Relaxed surfaces of FeCoB (P4/mbm)

Miller indices refer to the conventional cell with roughly a = 5.1 Å, c = 4.2 Å. A slab's termination, or an adsorbate's site, needn't be the most stable one. Unless it was free, the lattice is the bulk crystal's, which may come from another functional.

A (211) slab (24 B, 24 Co and 24 Fe atoms, net moment 93.6 μB), relaxed in r2SCAN:
72
Lattice="6.5478 0 0 1.2681 8.1764 0 0 0 25.1064" pbc="T T F"
B 4.591 1.815 7.213
B 5.189 5.966 7.209
Fe 1.989 7.567 7.308
Fe 5.352 3.864 7.425
B 3.427 3.062 7.534
Co 1.423 3.44 7.463
Co 5.917 7.931 7.528
Fe 2.58 1.134 7.624
Co 3.257 5.172 7.628
B 4.027 7.147 7.73
Fe 7.137 5.682 7.844
Co 6.501 1.594 7.918
B 1.173 0.435 9.146
B 1.867 4.506 9.125
Fe 4.516 1.894 9.293
Co 5.18 5.989 9.282
Fe 6.452 3.688 9.509
Fe 2.603 6.47 9.522
Co 7.07 7.769 9.548
Co 1.903 2.347 9.612
Fe 3.212 0.021 9.831
Co 3.865 4.092 9.883
B 6.518 1.561 10.058
B 7.161 5.687 10.055
B 5.177 2.872 11.097
B 5.845 6.932 11.054
Co 1.289 0.346 11.238
Fe 1.925 4.418 11.252
Co 5.851 4.846 11.543
Fe 3.843 6.196 11.546
Fe 5.213 0.753 11.581
Co 3.23 2.121 11.561
Fe 0.63 2.562 11.888
Co 1.234 6.621 11.882
B 3.948 4.056 12.005
B 3.223 0.048 12.055
B 1.953 1.263 13.052
B 2.496 5.432 13.102
Co 5.21 2.866 13.224
Fe 5.814 6.926 13.218
Fe 6.511 0.558 13.525
Co 3.214 7.367 13.545
Fe 2.601 3.291 13.56
Co 7.141 4.641 13.563
Co 3.887 0.965 13.869
Fe 4.519 5.069 13.854
B 1.267 6.615 14.01
B 0.599 2.556 14.053
B 6.474 7.927 15.048
B 5.831 3.8 15.052
Co 2.579 5.396 15.223
Fe 1.964 1.29 15.275
Co 4.541 7.14 15.494
Co 5.922 1.719 15.558
Fe 3.841 3.018 15.584
Fe 6.54 5.8 15.598
Co 1.264 3.499 15.825
Fe 1.928 7.594 15.814
B 4.003 0.876 15.961
B 4.577 4.982 15.981
Co 6.49 7.893 17.189
Fe 5.855 3.806 17.262
B 2.417 2.341 17.377
Fe 2.596 0.177 17.482
Co 3.187 4.316 17.478
Co 0.527 1.557 17.578
Co 5.021 6.048 17.643
B 3.017 6.426 17.573
Fe 1.092 5.624 17.682
Fe 4.455 1.921 17.798
B 1.255 3.522 17.897
B 1.853 7.672 17.893

A (001) slab (12 B, 12 Co and 12 Fe atoms, net moment 46.6 μB), relaxed in r2SCAN with the first 12 atoms held:
36
Lattice="5.0585 0 0 0 5.0585 0 0 0 25.5342" pbc="T T F"
B 0 0 11.228
B 2.529 2.529 11.228
Co 3.375 0.846 12.228
Co 0.846 1.683 12.228
Co 4.213 3.375 12.228
Co 1.683 4.213 12.228
B 0 0 13.228
B 2.529 2.529 13.228
Fe 1.696 0.833 14.307
Fe 4.225 1.696 14.307
Fe 0.833 3.362 14.307
Fe 3.362 4.225 14.307
B 0 0 7.375
B 2.529 2.529 7.375
Co 3.401 0.872 8.051
Co 0.872 1.657 8.051
Co 4.187 3.401 8.051
Co 1.657 4.187 8.051
B 0 0 9.18
B 2.529 2.529 9.18
Fe 1.701 0.828 10.151
Fe 4.231 1.701 10.151
Fe 0.828 3.357 10.151
Fe 3.357 4.231 10.151
B 0 0 15.422
B 2.529 2.529 15.422
Co 3.372 0.843 16.396
Co 0.843 1.687 16.396
Co 4.216 3.372 16.396
Co 1.687 4.216 16.396
B 0 0 17.412
B 2.529 2.529 17.412
Fe 1.671 0.858 18.474
Fe 4.2 1.671 18.474
Fe 0.858 3.388 18.474
Fe 3.388 4.2 18.474

A (101) slab (16 B, 16 Co and 16 Fe atoms, net moment 62.2 μB), relaxed in r2SCAN:
48
Lattice="5.0585 0 0 0 6.5478 0 0 0 25.9298" pbc="T T F"
Fe 4.141 4.014 7.112
Co 1.592 0.693 7.192
B 5.024 2.079 7.432
Fe 1.632 3.345 7.519
B 2.535 5.372 7.462
Co 4.165 0.092 7.684
Fe 3.291 2.063 8.605
Co 0.797 5.27 8.625
B 2.49 0.013 8.907
B 5.049 3.324 8.989
Co 3.362 4.629 9.246
Fe 0.802 1.341 9.264
Fe 4.211 0.055 10.289
Co 1.66 3.328 10.303
B 5.042 4.586 10.508
B 2.508 1.396 10.589
Co 4.196 2.646 10.815
Fe 1.675 5.928 10.814
Co 0.829 1.366 11.901
Fe 3.352 4.639 11.889
B 2.528 2.633 12.115
B 0 5.979 12.203
Co 3.371 0.71 12.422
Fe 0.828 3.972 12.44
Fe 4.23 2.68 13.49
Co 1.688 5.942 13.508
B 0 0.673 13.727
B 2.53 4.018 13.815
Fe 1.707 2.013 14.041
Co 4.229 5.286 14.028
Fe 3.383 0.723 15.115
Co 0.863 4.005 15.115
B 2.551 5.255 15.341
B 0.017 2.065 15.422
Fe 0.848 0.049 15.641
Co 3.399 3.324 15.627
Co 1.697 2.023 16.684
Fe 4.256 5.31 16.666
B 0.01 3.328 16.941
B 2.569 0.091 17.023
Co 4.262 1.382 17.305
Fe 1.767 4.589 17.325
Co 0.894 0.011 18.246
Fe 3.427 3.307 18.41
B 2.523 1.279 18.468
B 0.034 4.572 18.497
Co 3.466 5.958 18.738
Fe 0.918 2.637 18.818

A (112) slab (24 B, 24 Co and 24 Fe atoms, net moment 92.1 μB), relaxed in r2SCAN:
72
Lattice="7.1537 0 0 0 8.2741 0 0 0 24.3286" pbc="T T F"
Fe 1.788 1.678 7.091
Co 1.788 5.763 7.347
Fe 4.124 0.621 7.658
Fe 6.607 0.621 7.658
B 0.042 2.693 7.796
B 3.535 2.693 7.796
Co 4.125 4.745 7.774
Co 6.605 4.745 7.774
B 0.066 6.843 7.77
B 3.511 6.843 7.77
Fe 1.788 7.919 8.24
Co 1.788 3.673 8.306
Fe 5.365 6.778 8.639
Co 5.365 2.608 8.654
B 3.611 3.622 9.412
B 7.119 3.622 9.412
Co 0.606 1.59 9.523
Co 2.971 1.59 9.523
Fe 0.623 5.733 9.53
Fe 2.953 5.733 9.53
B 3.578 7.816 9.5
B 7.152 7.816 9.5
Co 5.365 0.548 9.999
Fe 5.365 4.72 10.006
Fe 1.788 3.661 10.682
Co 1.788 7.834 10.67
B 3.598 0.544 11.212
B 7.132 0.544 11.212
Fe 4.199 2.64 11.259
Fe 6.531 2.64 11.259
B 0.001 4.739 11.332
B 3.576 4.739 11.332
Co 4.173 6.788 11.265
Co 6.558 6.788 11.265
Fe 1.788 1.62 11.896
Co 1.788 5.77 11.898
Fe 5.365 0.551 12.433
Co 5.365 4.676 12.43
B 3.578 5.706 12.997
B 7.153 5.706 12.997
B 0.022 1.627 13.117
B 3.555 1.627 13.117
Co 0.596 3.658 13.063
Co 2.981 3.658 13.063
Fe 0.622 7.805 13.069
Fe 2.954 7.805 13.069
Fe 5.365 6.784 13.647
Co 5.365 2.612 13.658
Co 1.788 1.623 14.33
Fe 1.788 5.725 14.323
Co 4.183 0.581 14.806
Co 6.548 0.581 14.806
B 0.001 2.629 14.829
B 3.576 2.629 14.829
Fe 4.2 4.712 14.799
Fe 6.53 4.712 14.799
B 0.034 6.823 14.917
B 3.543 6.823 14.917
Fe 1.788 3.667 15.689
Co 1.788 7.838 15.674
Co 5.365 6.772 16.022
Fe 5.365 2.526 16.089
B 3.619 7.752 16.533
B 7.112 7.752 16.533
B 3.643 3.602 16.559
B 7.087 3.602 16.559
Co 0.549 5.7 16.554
Co 3.028 5.7 16.554
Fe 0.547 1.55 16.671
Fe 3.03 1.55 16.671
Co 5.365 4.682 16.982
Fe 5.365 0.494 17.237

A (111) slab (32 B, 32 Co and 32 Fe atoms, net moment 125.8 μB), relaxed in r2SCAN:
96
Lattice="7.1537 0 0 0 10.9689 0 0 0 24.9859" pbc="T T F"
Fe 4.156 9.846 7.127
Fe 6.575 9.846 7.127
Co 5.365 1.192 7.604
Co 1.788 6.815 7.781
B 0.067 7.95 7.832
B 3.51 7.95 7.832
B 3.657 2.376 7.906
B 7.074 2.376 7.906
Fe 1.788 9.203 7.919
Fe 5.365 3.559 7.962
Co 4.118 5.926 8.424
Co 6.613 5.926 8.424
Co 0.583 0.458 8.473
Co 2.993 0.458 8.473
Fe 1.788 2.644 8.723
Fe 5.365 8.162 8.706
B 0.085 3.921 8.873
B 3.492 3.921 8.873
B 0.019 9.44 9.161
B 3.558 9.44 9.161
Co 1.788 5.06 9.302
Co 5.365 10.572 9.343
Fe 0.613 7.456 9.834
Fe 2.964 7.456 9.834
Fe 4.203 1.969 9.864
Fe 6.528 1.969 9.864
Co 5.365 4.319 10.154
Co 1.788 9.832 10.248
B 3.585 5.425 10.347
B 7.146 5.425 10.347
B 0.007 10.927 10.442
B 3.57 10.927 10.442
Fe 5.365 6.698 10.625
Fe 1.788 1.252 10.657
Co 0.592 3.569 11.097
Co 2.985 3.569 11.097
Co 4.188 9.044 11.145
Co 6.542 9.044 11.145
Fe 5.365 0.413 11.634
Fe 1.788 5.905 11.558
B 3.579 1.648 11.887
B 7.152 1.648 11.887
B 3.582 7.143 11.872
B 7.148 7.143 11.872
Co 5.365 2.809 12.045
Co 1.788 8.261 12.075
Fe 4.187 5.139 12.457
Fe 6.543 5.139 12.457
Fe 0.611 10.619 12.529
Fe 2.966 10.619 12.529
Co 1.788 1.981 12.941
Co 5.365 7.497 12.911
B 0.002 3.141 13.099
B 3.575 3.141 13.099
B 0.006 8.615 13.114
B 3.571 8.615 13.114
Fe 1.788 4.377 13.352
Fe 5.365 9.853 13.428
Co 0.611 6.715 13.841
Co 2.966 6.715 13.841
Co 4.168 1.22 13.889
Co 6.562 1.22 13.889
Fe 5.365 3.538 14.329
Fe 1.788 9.061 14.361
B 3.584 4.831 14.544
B 7.147 4.831 14.544
B 0.008 10.333 14.639
B 3.569 10.333 14.639
Co 5.365 5.926 14.738
Co 1.788 0.471 14.832
Fe 0.626 2.821 15.122
Fe 2.951 2.821 15.122
Fe 4.19 8.302 15.152
Fe 6.541 8.302 15.152
Co 1.788 5.186 15.643
Co 5.365 10.698 15.684
B 3.596 6.318 15.825
B 7.135 6.318 15.825
B 3.662 0.868 16.113
B 7.069 0.868 16.113
Fe 5.365 2.145 16.263
Fe 1.788 7.597 16.28
Co 4.16 4.332 16.513
Co 6.57 4.332 16.513
Co 0.541 9.832 16.562
Co 3.036 9.832 16.562
Fe 1.788 1.23 17.024
B 0.08 2.414 17.08
B 3.497 2.414 17.08
Fe 5.365 6.556 17.067
B 3.644 7.808 17.154
B 7.087 7.808 17.154
Co 5.365 8.944 17.205
Co 1.788 3.597 17.382
Fe 0.579 5.912 17.859
Fe 2.998 5.912 17.859

A (201) slab (20 B, 20 Co and 20 Fe atoms, net moment 76.8 μB), relaxed in r2SCAN:
60
Lattice="5.0585 0 0 0 9.7329 0 0 0 24.2285" pbc="T T F"
Co 4.103 0.865 7.239
Co 3.485 5.732 7.239
Fe 3.386 3.197 7.451
B 0.017 4.477 7.455
Fe 4.202 8.064 7.451
B 2.512 9.343 7.455
Fe 0.843 2.655 8.066
Fe 1.686 7.521 8.066
B 2.424 1.279 8.176
B 0.105 6.146 8.176
Co 0.83 0.032 8.475
Co 1.699 4.899 8.475
Co 4.183 4.468 9.324
Co 3.404 9.334 9.324
B 2.47 3.219 9.45
B 0.059 8.085 9.45
Fe 4.214 1.843 9.534
Fe 3.374 6.71 9.534
Fe 1.709 1.373 10.295
Fe 0.82 6.239 10.295
B 0.033 0.03 10.471
B 2.496 4.896 10.471
Co 0.838 3.58 10.708
Co 1.691 8.447 10.708
Co 3.365 3.127 11.395
Co 4.222 7.993 11.395
B 0.014 1.841 11.571
B 2.516 6.707 11.571
Fe 3.362 0.487 11.746
Fe 4.225 5.354 11.746
Fe 0.833 0.044 12.483
Fe 1.696 4.91 12.483
B 5.045 3.557 12.657
B 2.543 8.423 12.657
Co 1.693 2.271 12.834
Co 0.836 7.137 12.834
Co 4.221 1.817 13.521
Co 3.367 6.684 13.521
B 2.562 0.502 13.757
B 5.026 5.368 13.757
Fe 3.349 4.025 13.934
Fe 4.239 8.891 13.934
Fe 0.845 3.554 14.695
Fe 1.684 8.421 14.695
B 2.588 2.179 14.779
B 5 7.045 14.779
Co 0.875 0.93 14.904
Co 1.654 5.796 14.904
Co 3.359 0.499 15.754
Co 4.229 5.365 15.754
B 2.635 4.118 16.052
B 4.953 8.985 16.052
Fe 4.215 2.743 16.162
Fe 3.372 7.609 16.162
B 5.041 0.921 16.774
Fe 1.672 2.2 16.778
B 2.547 5.787 16.774
Fe 0.857 7.067 16.778
Co 0.956 4.532 16.989
Co 1.574 9.399 16.989

A (221) slab (28 B, 28 Co and 28 Fe atoms, net moment 108.1 μB), relaxed in r2SCAN with the first 31 atoms held:
84
Lattice="7.1537 0 0 3.5769 9.0518 0 0 0 25.3627" pbc="T T F"
Fe 5.365 5.984 10.639
Co 4.169 3.609 10.9
Co 6.562 3.609 10.9
Fe 5.365 1.234 11.16
B 0 0.002 11.295
B 3.577 0.002 11.295
Co 8.942 7.9 11.444
Fe 2.966 5.518 11.721
Fe 7.764 5.518 11.721
Co 1.788 3.136 11.999
B 3.577 1.983 12.147
B 7.154 1.983 12.147
Fe 1.788 0.751 12.282
Co 4.169 7.428 12.543
Co 6.562 7.428 12.543
Fe 5.365 5.053 12.803
B 3.577 3.821 12.938
B 7.154 3.821 12.938
Co 5.365 2.668 13.087
Fe 4.187 0.286 13.364
Fe 6.543 0.286 13.364
Co 8.942 6.955 13.642
B 3.577 5.802 13.79
B 7.154 5.802 13.79
Fe 8.942 4.57 13.925
Co 2.985 2.195 14.186
Co 7.746 2.195 14.186
Fe 5.365 8.872 14.446
B 3.577 7.64 14.581
B 7.154 7.64 14.581
Co 5.365 6.487 14.73
Co 5.365 0.705 7.145
Fe 8.942 7.429 7.311
B 3.526 8.774 7.351
B 7.204 8.774 7.351
Co 2.985 4.969 7.826
Co 7.745 4.969 7.826
Fe 1.788 2.692 7.901
B 3.549 1.403 7.966
B 7.182 1.403 7.966
Co 1.788 0.216 8.092
Fe 4.159 6.995 8.347
Fe 6.571 6.995 8.347
B 3.71 3.161 8.501
B 7.021 3.161 8.501
Co 5.365 4.575 8.672
Fe 5.365 2.132 8.982
Co 7.738 8.85 9.341
Co 10.146 8.85 9.341
Fe 8.942 6.478 9.473
B 3.605 5.351 9.706
B 7.126 5.351 9.706
Co 1.788 4.082 9.824
Fe 2.963 1.728 10.068
Fe 7.768 1.728 10.068
Co 5.365 8.39 10.312
B 3.577 7.202 10.499
B 7.154 7.202 10.499
Fe 4.19 4.098 15.07
Fe 6.54 4.098 15.07
Co 5.365 1.701 15.225
B 3.563 0.536 15.421
B 7.168 0.536 15.421
Fe 8.942 8.358 15.609
Co 2.989 6.006 15.773
Co 7.742 6.006 15.773
B 3.573 2.292 16.148
B 7.158 2.292 16.148
Fe 1.788 3.617 16.119
Co 1.788 1.131 16.529
Fe 4.16 7.906 16.709
Fe 6.571 7.906 16.709
Co 5.365 5.691 17.006
Fe 5.365 3.178 17.188
Co 4.212 0.818 17.383
Co 6.519 0.818 17.383
B 3.691 4.599 17.355
B 7.04 4.599 17.355
B 3.488 6.262 17.775
B 7.243 6.262 17.775
Fe 8.942 7.536 17.807
Co 8.942 5.092 17.97
Fe 3.037 2.786 18.133
Fe 7.693 2.786 18.133
